Relaxed structures: Ru3PtAl4

In Ru3PtAl4, every Ru atom was replaced by Rh or Ir. Each began in the structure of Ru3PtAl4, and the atoms and the lattice relaxed within its symmetry.

Ru3PtAl4 (R-3m), relaxed in TM (VASP):
{"group": "R-3m", "cell": {"a": 4.221, "c": 20.701}, "sites": [["Al", "6c", 0, 0, 0.1221], ["Al", "6c", 0, 0, 0.3721], ["Pt", "3b", 0, 0, 0.5], ["Ru", "3a", 0, 0, 0], ["Ru", "6c", 0, 0, 0.2473]]}

Rh3PtAl4 (R-3m), unstable to distortion according to a learned potential, relaxed in PBEsol (GPAW):
{"group": "R-3m", "cell": {"a": 4.246, "c": 20.819}, "sites": [["Al", "6c", 0, 0, 0.1231], ["Al", "6c", 0, 0, 0.3732], ["Pt", "3b", 0, 0, 0.5], ["Rh", "3a", 0, 0, 0], ["Rh", "6c", 0, 0, 0.2493]]}

Rh3PtAl4 (R-3m), unstable to distortion according to a learned potential, relaxed in TM (VASP):
{"group": "R-3m", "cell": {"a": 4.235, "c": 20.757}, "sites": [["Al", "6c", 0, 0, 0.1232], ["Al", "6c", 0, 0, 0.3733], ["Pt", "3b", 0, 0, 0.5], ["Rh", "3a", 0, 0, 0], ["Rh", "6c", 0, 0, 0.2492]]}

Ir3PtAl4 (R-3m), unstable to distortion according to a learned potential, relaxed in PBEsol (GPAW):
{"group": "R-3m", "cell": {"a": 4.261, "c": 20.889}, "sites": [["Al", "6c", 0, 0, 0.1239], ["Al", "6c", 0, 0, 0.374], ["Ir", "3a", 0, 0, 0], ["Ir", "6c", 0, 0, 0.2505], ["Pt", "3b", 0, 0, 0.5]]}

Ir3PtAl4 (R-3m), unstable to distortion according to a learned potential, relaxed in TM (VASP):
{"group": "R-3m", "cell": {"a": 4.249, "c": 20.828}, "sites": [["Al", "6c", 0, 0, 0.1239], ["Al", "6c", 0, 0, 0.3741], ["Ir", "3a", 0, 0, 0], ["Ir", "6c", 0, 0, 0.2504], ["Pt", "3b", 0, 0, 0.5]]}
